Relaxed structures from a DFT study of these cases:
- Ti on In's site with added H near the interface of amorphous HfO2 on amorphous In3GaZn2O8
- Ti on In's site near the interface of amorphous HfO2 on amorphous In3GaZn2O8

They can include metastable forms and reference structures, such as a clean host or a free molecule. Learned potentials proposed many of the starting structures, and made any amorphous part.

A periodic cell (Ga10HHf40In29O160TiZn20, charge +1, net moment 1 μB), relaxed in r2SCAN:
261
Lattice="11 0 0 0 11 0 0 0 26.6804" pbc="T T T"
O 4.342 5.751 0.322
In 1.723 9.254 0.253
O 5.048 0.028 0.514
Ga 0.837 4.084 0.746
O 3.476 8.269 0.721
O 10.509 5.395 0.908
In 9.632 1.839 0.951
Zn 5.024 1.894 1.08
O 0.416 7.781 1.122
O 7.004 5.321 1.408
Zn 6.905 7.406 1.407
O 7.41 9.648 1.453
O 8.857 7.344 1.572
In 9.595 9.395 1.786
O 0.568 2.612 1.909
O 0.68 10.223 1.881
In 1.872 0.961 1.974
O 1.942 5.05 1.989
In 4.848 9.519 1.952
In 3.655 6.515 2.108
Zn 7.202 0.449 2.167
In 8.876 5.263 2.326
O 3.551 2.169 2.424
Zn 5.908 4.128 2.403
Ga 0.73 6.451 2.404
O 9.213 0.41 2.469
O 6.417 2.291 2.473
O 5.39 7.622 2.748
O 9.129 3.203 2.778
O 3.111 10.415 2.949
Zn 3.014 3.81 3.308
O 2.108 7.341 3.305
O 4.6 5.018 3.448
O 5.787 10.745 3.492
O 10.506 5.904 3.667
In 1.495 9.251 3.667
Zn 4.237 0.871 3.823
Zn 7.708 2.416 3.943
O 10.251 9.09 3.893
In 10.969 3.414 3.984
O 7.886 5.615 4.238
O 0.669 1.307 4.269
In 9.942 0.14 4.498
In 5.803 6.551 4.619
In 9.242 7.37 4.671
O 1.84 3.937 4.817
O 7.286 8.082 4.908
O 8.012 0.706 4.957
In 6.666 9.963 5.242
O 3.493 1.397 5.483
O 3.862 6.888 5.615
O 7.032 3.088 5.676
O 9.799 3.711 5.682
O 1.827 9.267 5.747
Ga 8.085 4.636 5.846
In 1.53 1.224 6.215
In 2.57 5.292 6.205
O 4.754 9.77 6.242
Ga 3.411 8.512 6.28
O 6.289 5.473 6.352
O 10.674 0.04 6.532
O 9.904 7.909 6.58
Zn 5.428 3.606 6.79
Ga 4.249 0.449 6.874
In 7.605 1.435 6.96
Zn 0.295 9.181 6.96
O 7.393 10.364 7.184
O 5.535 1.622 7.438
O 3.796 4.275 7.506
O 8.745 5.309 7.513
O 1.005 5.55 7.532
In 10.555 3.971 7.696
O 2.731 0.269 7.895
O 0.846 2.251 7.957
Ga 9.178 7.032 7.971
O 9.047 2.343 8.106
Zn 6.53 5.989 8.15
O 3.109 8.068 8.137
In 10.319 0.598 8.544
H 3.896 7.613 8.506
O 7.528 7.521 8.795
O 6.271 4.212 8.938
O 0.535 9.658 8.891
In 6.974 9.647 9.042
Zn 1.435 6.583 9.106
Zn 5.376 1.275 9.417
Zn 2.131 1.882 9.382
O 10.447 7.047 9.364
In 2.683 9.77 9.511
In 4.262 4.438 9.555
O 9.004 10.066 9.621
O 4.943 10.335 9.632
O 7.241 1.241 9.716
In 7.976 3.357 9.778
O 10.005 4.251 9.829
O 3.965 2.412 9.908
O 5.001 6.769 9.932
Ga 10.326 8.845 10.172
O 2.706 5.613 10.305
O 10.4 1.143 10.525
O 1.886 7.923 10.634
O 2.367 0.357 10.797
Ga 9.736 5.891 10.831
In 6.94 7.107 11.032
In 8.459 0.551 11.246
O 1.626 2.891 11.176
O 7.931 5.281 11.197
O 6.793 9.184 11.176
Ti 3.711 7.161 11.253
O 9.107 7.664 11.313
In 10.583 2.987 11.6
Ga 5.256 10.12 11.607
O 3.827 8.927 11.659
Zn 0.756 0.332 11.819
O 8.48 2.684 11.787
O 10.892 9.542 11.903
In 3.592 1.871 11.962
O 4.052 4.006 12.129
In 2.027 4.693 12.127
O 5.5 0.887 12.247
O 10.878 5.245 12.173
O 5.327 6.742 12.528
In 1.37 8.264 12.73
Zn 8 4.198 12.919
O 2.716 6.562 13.006
O 10.838 1.437 13.133
In 9.149 8.764 13.098
O 8.218 10.702 13.1
Ga 4.939 5.082 13.293
O 2.635 0.967 13.591
O 5.266 9.855 13.689
O 6.365 4.1 13.836
O 10.736 7.482 13.821
O 1.192 3.888 13.958
O 7.721 7.623 14.011
Zn 5.875 8.027 13.995
Hf 6.367 0.449 14.28
Zn 3.409 10.341 14.348
O 9.185 4.545 14.404
Hf 10.946 5.552 14.371
Zn 9.751 0.656 14.637
O 2.295 8.72 14.571
Hf 1.163 1.968 14.704
O 4.279 5.304 15.022
O 5.184 1.926 15.12
O 8.064 0.454 15.436
Hf 3.153 7.025 15.394
O 0.471 10.891 15.36
O 10.407 2.377 15.646
Zn 8.255 6.703 15.573
O 4.924 7.979 15.682
Hf 5.787 3.905 15.813
O 1.473 5.936 15.765
O 2.44 2.331 16.232
O 9.983 5.946 16.227
O 5.829 10.758 16.185
O 3.102 10.678 16.284
O 7.458 2.82 16.401
Hf 9.255 3.834 16.427
O 6.902 5.476 16.393
Hf 1.343 9.735 16.712
Hf 4.314 1.176 16.87
O 7.66 7.964 17.035
O 2.492 7.836 17.245
Hf 5.831 8.944 17.223
Hf 7.794 0.939 17.358
O 4.584 3.417 17.358
O 10.801 8.282 17.375
O 0.159 4.116 17.553
Hf 0.638 6.395 17.624
O 9.491 10.703 17.675
Hf 2.053 3.32 17.906
O 9.25 2.11 18.237
O 8.644 4.673 18.191
O 5.937 1.286 18.318
Hf 9.053 8.821 18.344
Hf 7.088 6.027 18.358
O 5.319 7.406 18.442
O 4.498 9.928 18.524
O 7.232 10.044 18.528
O 1.285 10.684 18.478
O 3.358 1.86 18.681
O 2.186 5.206 18.685
O 0.899 2.161 19.12
Hf 10.489 0.589 19.243
O 5.984 4.81 19.325
Hf 10.071 3.706 19.425
Hf 3.636 8.176 19.417
Hf 5.233 3.003 19.456
O 10.694 5.893 19.479
O 8.354 7.207 19.49
O 1.525 7.751 19.749
O 10.021 9.499 20.002
Hf 5.904 10.725 20.048
Hf 2.501 0.693 20.121
O 6.832 2.438 20.499
Hf 1.544 5.802 20.626
O 3.647 6.573 20.646
O 4.52 1.057 20.739
O 9.824 1.973 20.7
O 8.712 4.52 20.704
O 2.726 9.737 20.755
O 5.081 9.049 20.91
O 0.631 0.205 21.012
O 0.489 4.02 21.03
O 4.283 3.702 21.137
Hf 9.307 6.357 21.139
Hf 0.711 9.089 21.2
O 7.339 10.669 21.387
O 2.296 1.949 21.729
O 0.115 6.995 21.865
Hf 7.511 3.485 21.986
Hf 0.308 2.169 22.093
O 8.041 7.617 22.084
Hf 4.407 5.504 22.225
O 6.422 5.202 22.375
O 2.267 5.649 22.523
Hf 3.907 9.15 22.614
Hf 4.156 2.166 22.662
Hf 8.222 9.53 22.659
O 1.969 8.573 22.827
O 10.235 9.405 22.794
O 4.197 0.05 23.118
O 8.871 5.367 23.065
O 6.202 2.368 23.246
O 8.918 2.613 23.269
O 4.806 7.378 23.27
O 4.04 4.063 23.624
O 0.603 0.688 23.719
O 0.448 3.272 23.814
Hf 7.271 6.587 23.796
Hf 1.356 6.869 23.822
O 8.621 10.921 24.249
O 7.285 8.648 24.251
Hf 9.73 4.217 24.545
O 3.22 1.852 24.564
Hf 7.532 1.706 24.673
Hf 10.516 10.255 24.69
O 6.137 0.193 24.92
O 10.94 5.913 24.902
O 3.748 9.209 24.856
O 5.762 5.798 24.988
O 2.807 6.304 25.042
O 0.59 8.505 25.234
Hf 4.128 0.132 25.266
Hf 1.175 1.903 25.268
O 8.046 3.511 25.48
O 8.419 6.257 25.478
Hf 3.858 4.319 25.597
Hf 4.49 7.383 25.588
Hf 7.292 9.884 26.054
O 10.841 0.576 26.194
O 10.601 3.131 26.192
O 9.296 9.149 26.205
O 2.173 3.512 26.289
Zn 6.765 4.69 26.29
O 5.295 3.159 26.352
Hf 10.04 7.117 26.352
O 2.379 0.317 26.501
O 6.047 8.293 26.531
O 7.928 0.963 26.643

A periodic cell (Ga10HHf40In29O160TiZn20, charge +2), relaxed in r2SCAN:
261
Lattice="11 0 0 0 11 0 0 0 26.6804" pbc="T T T"
O 4.343 5.755 0.344
In 1.716 9.26 0.267
O 5.06 0.027 0.519
O 3.465 8.271 0.733
Ga 0.831 4.102 0.752
In 9.618 1.854 0.948
O 10.501 5.411 0.922
Zn 5.044 1.894 1.07
O 0.392 7.803 1.144
O 6.994 5.313 1.429
Zn 6.889 7.397 1.429
O 7.393 9.671 1.486
O 8.837 7.354 1.599
In 9.589 9.405 1.785
O 0.566 2.634 1.923
O 0.671 10.242 1.89
In 1.865 0.977 1.95
O 1.932 5.072 1.992
In 4.854 9.515 1.953
In 3.642 6.525 2.125
Zn 7.193 0.445 2.25
In 8.868 5.275 2.339
O 3.546 2.19 2.398
Zn 5.887 4.135 2.424
Ga 0.716 6.466 2.419
O 9.209 0.424 2.461
O 6.39 2.288 2.505
O 9.127 3.216 2.773
O 5.375 7.622 2.773
O 3.108 10.434 2.909
Zn 3.003 3.817 3.295
O 2.094 7.357 3.315
O 4.588 5.028 3.481
O 5.752 10.727 3.542
O 10.489 5.919 3.677
In 1.504 9.275 3.657
Zn 4.221 0.892 3.785
Zn 7.713 2.469 3.941
O 10.233 9.103 3.891
In 10.975 3.413 3.988
O 0.646 1.3 4.262
O 7.875 5.631 4.26
In 9.91 0.148 4.48
In 5.764 6.569 4.665
In 9.21 7.389 4.653
O 1.839 3.966 4.798
O 7.969 0.715 4.901
O 7.255 8.096 4.916
In 6.616 9.958 5.293
O 3.433 1.405 5.431
O 3.819 6.921 5.648
O 7.036 3.124 5.671
O 9.781 3.655 5.67
O 1.82 9.388 5.719
Ga 8.09 4.66 5.867
In 1.482 1.132 6.203
In 2.602 5.272 6.217
O 6.298 5.524 6.406
Ga 3.305 8.493 6.434
O 4.716 9.754 6.379
O 10.593 0.041 6.506
O 9.895 7.878 6.557
Ga 4.211 0.516 6.818
In 7.642 1.442 6.892
Zn 5.484 3.634 6.852
Zn 0.267 9.173 6.912
O 7.502 10.365 7.156
O 5.567 1.608 7.369
O 3.816 4.255 7.537
O 8.785 5.264 7.511
O 1.021 5.485 7.51
In 10.572 3.946 7.678
O 2.73 0.313 7.889
O 0.823 2.211 7.933
Ga 9.179 6.995 7.956
O 9.031 2.305 8.121
Zn 6.393 6.035 8.229
O 2.808 8.075 8.164
H 4.894 9.857 8.212
In 10.309 0.573 8.559
O 7.561 7.511 8.796
O 0.474 9.733 8.804
O 6.299 4.112 8.888
Zn 1.512 6.714 8.945
In 7.192 9.667 9.053
O 5.046 10.194 9.12
Zn 5.443 1.252 9.342
Zn 2.154 1.832 9.32
O 10.45 6.99 9.31
In 2.552 9.699 9.464
In 4.285 4.397 9.585
O 7.264 1.058 9.732
In 8.004 3.328 9.764
O 10.041 4.202 9.818
O 9.121 10.007 9.765
O 4.01 2.341 9.865
O 5.198 6.508 9.977
Ga 10.538 8.774 10.249
O 2.745 5.755 10.269
O 10.454 1.15 10.535
O 1.404 8.088 10.675
O 2.377 0.309 10.765
Ga 9.805 5.868 10.784
In 7.064 7.093 11.033
O 1.683 2.907 11.133
O 6.723 9.149 11.109
O 7.999 5.249 11.184
Ti 3.874 7.055 11.218
In 8.545 0.521 11.296
O 9.194 7.636 11.347
O 3.858 8.869 11.284
In 10.617 2.982 11.58
O 8.483 2.653 11.757
Ga 5.267 9.982 11.807
Zn 0.793 0.335 11.865
In 3.577 1.848 11.904
O 4.089 4.043 12.02
In 2.038 4.732 12.068
O 10.822 9.648 12.096
O 5.424 0.788 12.201
O 10.907 5.211 12.163
O 5.37 6.763 12.526
In 1.324 8.244 12.757
Zn 8.03 4.172 12.906
O 2.783 6.592 12.903
In 9.159 8.762 13.13
O 8.068 10.645 13.09
O 10.828 1.476 13.154
Ga 4.955 5.068 13.262
O 2.623 0.96 13.553
O 5.208 9.769 13.707
O 6.377 4.091 13.806
O 1.266 3.897 13.926
O 10.733 7.43 13.858
O 7.739 7.598 14.019
Zn 5.9 7.952 14.09
Hf 6.376 0.407 14.301
O 9.2 4.508 14.404
Hf 10.957 5.511 14.374
Zn 3.351 10.36 14.384
O 2.32 8.692 14.549
Zn 9.802 0.684 14.716
Hf 1.197 2.002 14.694
O 4.291 5.306 14.98
O 5.207 1.91 15.103
O 8.083 0.472 15.431
Hf 3.154 7.021 15.414
O 0.504 10.894 15.372
Zn 8.284 6.702 15.599
O 10.466 2.401 15.672
O 4.927 7.952 15.735
Hf 5.808 3.905 15.798
O 1.488 5.91 15.767
O 2.467 2.337 16.231
O 9.995 5.926 16.23
O 5.836 10.728 16.166
O 3.107 10.675 16.305
O 7.469 2.821 16.398
Hf 9.265 3.833 16.448
O 6.904 5.48 16.393
Hf 1.338 9.736 16.752
Hf 4.324 1.185 16.872
O 7.668 7.965 17.044
O 2.477 7.835 17.238
O 4.616 3.412 17.343
Hf 5.839 8.942 17.262
Hf 7.807 0.947 17.369
O 10.8 8.278 17.385
O 0.163 4.124 17.574
Hf 0.644 6.389 17.632
O 9.502 10.708 17.679
Hf 2.05 3.322 17.912
O 9.256 2.12 18.235
O 8.648 4.68 18.199
O 5.944 1.284 18.309
Hf 7.091 6.028 18.37
Hf 9.058 8.824 18.362
O 5.329 7.409 18.474
O 4.508 9.934 18.541
O 7.241 10.053 18.539
O 1.289 10.688 18.499
O 3.366 1.868 18.682
O 2.194 5.204 18.693
O 0.905 2.163 19.128
Hf 10.491 0.596 19.26
O 5.99 4.81 19.334
Hf 10.075 3.719 19.443
Hf 5.238 3.006 19.462
O 10.701 5.905 19.487
O 8.353 7.212 19.501
Hf 3.652 8.188 19.462
O 1.542 7.763 19.767
O 10.029 9.509 20.011
Hf 2.505 0.707 20.136
Hf 5.911 10.739 20.067
O 6.839 2.43 20.494
Hf 1.549 5.812 20.64
O 4.523 1.067 20.746
O 9.825 1.984 20.704
O 8.712 4.533 20.715
O 3.654 6.571 20.662
O 2.729 9.753 20.778
O 5.083 9.06 20.929
O 0.632 0.216 21.025
O 0.49 4.029 21.039
O 4.299 3.708 21.149
Hf 9.307 6.371 21.159
Hf 0.715 9.099 21.22
O 7.343 10.677 21.401
O 2.296 1.963 21.739
O 0.119 7.006 21.874
Hf 7.505 3.489 21.986
Hf 0.307 2.177 22.106
O 8.037 7.63 22.099
Hf 4.412 5.51 22.245
O 6.426 5.209 22.389
O 2.266 5.659 22.537
Hf 3.907 9.16 22.639
Hf 4.156 2.178 22.676
Hf 8.216 9.54 22.683
O 1.97 8.582 22.847
O 10.231 9.413 22.81
O 4.193 0.063 23.131
O 8.876 5.388 23.078
O 6.2 2.376 23.246
O 8.916 2.629 23.27
O 4.809 7.385 23.284
O 4.038 4.071 23.639
O 0.6 0.699 23.73
O 0.447 3.284 23.824
Hf 7.267 6.599 23.81
Hf 1.355 6.875 23.839
O 7.277 8.659 24.276
O 8.621 10.935 24.262
O 3.218 1.864 24.578
Hf 9.727 4.229 24.551
Hf 7.53 1.716 24.679
Hf 10.512 10.269 24.705
O 6.134 0.205 24.924
O 10.937 5.925 24.92
O 3.754 9.216 24.869
O 5.76 5.808 25.005
O 2.807 6.312 25.06
Hf 4.127 0.142 25.275
Hf 1.174 1.918 25.275
O 0.581 8.516 25.252
O 8.049 3.519 25.489
O 8.412 6.265 25.496
Hf 3.858 4.327 25.613
Hf 4.49 7.39 25.605
Hf 7.276 9.907 26.083
O 10.841 0.593 26.208
O 10.6 3.147 26.203
O 9.283 9.165 26.228
O 2.172 3.519 26.306
Zn 6.769 4.698 26.302
O 5.302 3.166 26.355
Hf 10.03 7.127 26.364
O 2.377 0.321 26.508
O 7.921 0.978 26.646
O 6.037 8.306 26.568

A periodic cell (Ga10HHf40In29O160TiZn20, charge +2), relaxed in r2SCAN:
261
Lattice="11 0 0 0 11 0 0 0 26.6804" pbc="T T T"
O 4.354 5.744 0.332
In 1.727 9.247 0.26
O 5.061 0.025 0.527
Ga 0.848 4.078 0.748
O 3.479 8.264 0.735
O 10.524 5.394 0.923
In 9.649 1.827 0.951
Zn 5.041 1.894 1.073
O 0.411 7.789 1.137
O 7.01 5.309 1.423
Zn 6.914 7.395 1.415
O 7.424 9.64 1.47
O 8.864 7.341 1.597
In 9.616 9.391 1.792
O 0.588 2.607 1.922
O 0.703 10.218 1.912
In 1.896 0.951 1.954
O 1.949 5.048 1.991
In 4.866 9.509 1.953
In 3.662 6.512 2.111
Zn 7.209 0.443 2.159
In 8.887 5.261 2.33
O 3.565 2.165 2.423
Zn 5.912 4.127 2.423
Ga 0.734 6.449 2.407
O 9.227 0.408 2.481
O 6.419 2.285 2.484
O 9.146 3.201 2.788
O 5.397 7.616 2.768
O 3.132 10.415 2.949
Zn 3.017 3.805 3.287
O 2.116 7.325 3.317
O 4.601 5.017 3.472
O 5.801 10.734 3.512
O 10.515 5.908 3.677
In 1.541 9.242 3.694
Zn 4.25 0.867 3.818
Zn 7.731 2.384 3.929
O 10.268 9.088 3.904
In 10.984 3.405 3.98
O 7.9 5.633 4.236
O 0.669 1.307 4.292
In 9.956 0.126 4.507
In 5.783 6.568 4.643
In 9.246 7.377 4.668
O 1.852 3.929 4.804
O 8.027 0.687 4.96
O 7.287 8.074 4.958
In 6.648 9.953 5.268
O 3.513 1.383 5.484
O 7.056 3.075 5.652
O 9.816 3.714 5.68
O 3.854 6.908 5.667
Ga 8.106 4.625 5.811
O 1.857 9.29 5.766
In 1.548 1.212 6.218
In 2.576 5.298 6.176
O 6.287 5.43 6.327
O 4.757 9.739 6.319
O 10.681 0.038 6.543
Ga 3.384 8.483 6.473
O 9.933 7.927 6.569
Zn 5.417 3.581 6.719
Ga 4.267 0.44 6.883
In 7.627 1.438 6.951
Zn 0.336 9.188 6.981
O 7.424 10.369 7.183
O 5.558 1.629 7.42
O 3.788 4.227 7.456
O 8.745 5.339 7.485
O 1.015 5.542 7.503
In 10.572 3.979 7.694
O 2.742 0.306 7.899
O 0.847 2.253 7.945
Ga 9.224 7.057 7.967
O 9.056 2.36 8.097
Zn 6.681 5.921 8.1
O 2.991 8.057 8.255
In 10.328 0.607 8.548
O 7.554 7.514 8.792
O 0.536 9.691 8.918
O 6.27 4.234 8.976
Zn 1.541 6.722 8.97
In 7.002 9.653 9.036
H 4.569 7.316 9.101
O 10.498 7.068 9.34
Zn 5.403 1.312 9.411
Zn 2.135 1.871 9.369
In 4.234 4.434 9.492
In 2.715 9.771 9.481
O 9.013 10.078 9.635
O 5.002 10.373 9.598
O 7.265 1.27 9.716
In 7.987 3.366 9.783
O 10.009 4.264 9.814
O 3.967 2.422 9.897
O 4.987 6.83 9.851
Ga 10.354 8.86 10.195
O 2.727 5.656 10.267
O 10.41 1.168 10.521
O 2.372 0.352 10.777
Ga 9.775 5.912 10.801
O 1.752 7.892 10.805
In 6.967 7.117 11.037
In 8.483 0.575 11.248
O 1.621 2.901 11.151
O 7.953 5.304 11.179
O 6.792 9.172 11.165
Ti 3.536 7.199 11.321
O 9.138 7.676 11.296
O 3.832 8.955 11.521
In 10.586 3.001 11.612
Ga 5.269 10.144 11.576
Zn 0.772 0.352 11.824
O 8.488 2.707 11.787
O 10.829 9.601 11.948
In 3.588 1.883 11.953
O 4.018 4.016 12.128
In 2.01 4.708 12.096
O 5.493 0.904 12.227
O 10.884 5.266 12.167
O 5.271 6.74 12.431
In 1.252 8.306 12.834
Zn 7.994 4.224 12.909
O 2.699 6.596 13.02
O 10.82 1.445 13.135
In 9.075 8.782 13.083
O 8.147 10.709 13.074
Ga 4.92 5.098 13.274
O 2.611 0.964 13.565
O 5.226 9.855 13.64
O 6.353 4.127 13.809
O 1.185 3.897 13.934
O 10.64 7.489 13.865
O 7.663 7.578 13.946
Zn 5.826 8.023 13.95
Hf 6.354 0.442 14.267
O 9.179 4.537 14.397
Hf 10.925 5.549 14.377
Zn 3.395 10.357 14.357
O 2.273 8.727 14.605
Zn 9.755 0.677 14.67
Hf 1.161 1.983 14.701
O 4.278 5.323 15.01
O 5.178 1.93 15.095
O 8.058 0.431 15.426
Hf 3.148 7.03 15.43
O 0.472 10.899 15.356
Zn 8.231 6.71 15.546
O 10.411 2.391 15.649
O 4.921 7.993 15.657
Hf 5.787 3.904 15.792
O 1.454 5.946 15.76
O 2.439 2.35 16.223
O 9.96 5.94 16.23
O 5.808 10.752 16.158
O 3.09 10.693 16.284
O 7.452 2.807 16.378
Hf 9.237 3.839 16.436
O 6.912 5.463 16.385
Hf 1.333 9.742 16.718
Hf 4.314 1.188 16.861
O 7.66 7.967 17.011
Hf 5.828 8.944 17.214
O 4.602 3.413 17.345
O 2.504 7.837 17.261
Hf 7.794 0.934 17.352
O 10.802 8.278 17.372
O 0.145 4.119 17.557
Hf 0.62 6.384 17.632
O 9.494 10.699 17.669
Hf 2.037 3.317 17.909
O 9.24 2.106 18.235
O 8.63 4.662 18.202
O 5.936 1.281 18.307
Hf 9.05 8.817 18.337
Hf 7.078 6.025 18.354
O 5.315 7.398 18.421
O 4.499 9.919 18.52
O 7.228 10.041 18.513
O 1.283 10.685 18.481
O 3.355 1.864 18.676
O 2.177 5.202 18.68
O 0.89 2.157 19.119
Hf 10.482 0.583 19.248
O 5.98 4.81 19.33
Hf 10.062 3.7 19.432
Hf 3.631 8.168 19.412
Hf 5.235 2.999 19.452
O 10.685 5.89 19.483
O 8.345 7.205 19.483
O 1.52 7.745 19.751
O 10.021 9.493 19.996
Hf 5.902 10.715 20.045
Hf 2.501 0.689 20.118
O 6.832 2.432 20.496
Hf 1.541 5.799 20.631
O 3.645 6.564 20.642
O 4.52 1.048 20.734
O 9.819 1.969 20.703
O 8.714 4.518 20.718
O 2.724 9.732 20.753
O 5.079 9.04 20.906
O 0.63 0.202 21.013
O 0.491 4.013 21.03
O 4.289 3.693 21.138
Hf 9.301 6.36 21.142
Hf 0.709 9.084 21.202
O 7.338 10.658 21.384
O 2.298 1.941 21.73
O 0.113 6.99 21.869
Hf 7.507 3.475 21.987
Hf 0.31 2.164 22.091
O 8.034 7.618 22.09
Hf 4.41 5.496 22.221
O 6.425 5.195 22.383
O 2.269 5.646 22.526
Hf 3.908 9.143 22.611
Hf 4.159 2.157 22.661
Hf 8.215 9.53 22.669
O 1.969 8.569 22.831
O 10.229 9.402 22.799
O 4.208 0.041 23.122
O 8.877 5.373 23.078
O 6.204 2.358 23.253
O 8.915 2.612 23.276
O 4.805 7.371 23.273
O 4.043 4.057 23.625
O 0.605 0.682 23.724
O 0.45 3.265 23.819
Hf 7.275 6.581 23.801
Hf 1.361 6.864 23.827
O 7.284 8.642 24.267
O 8.622 10.918 24.265
Hf 9.734 4.212 24.547
O 3.223 1.841 24.566
Hf 7.533 1.707 24.684
Hf 10.52 10.25 24.692
O 6.144 0.188 24.933
O 10.945 5.909 24.912
O 3.751 9.202 24.864
O 5.767 5.796 24.996
O 2.812 6.299 25.053
O 0.593 8.5 25.243
Hf 4.137 0.124 25.267
Hf 1.183 1.9 25.266
O 8.059 3.505 25.497
O 8.419 6.258 25.497
Hf 3.868 4.316 25.597
Hf 4.496 7.379 25.59
Hf 7.298 9.877 26.065
O 10.856 0.568 26.205
O 10.613 3.127 26.204
O 9.303 9.146 26.22
O 5.309 3.154 26.348
O 2.187 3.501 26.297
Zn 6.775 4.69 26.298
Hf 10.045 7.112 26.356
O 2.391 0.307 26.512
O 6.043 8.294 26.558
O 7.933 0.959 26.664
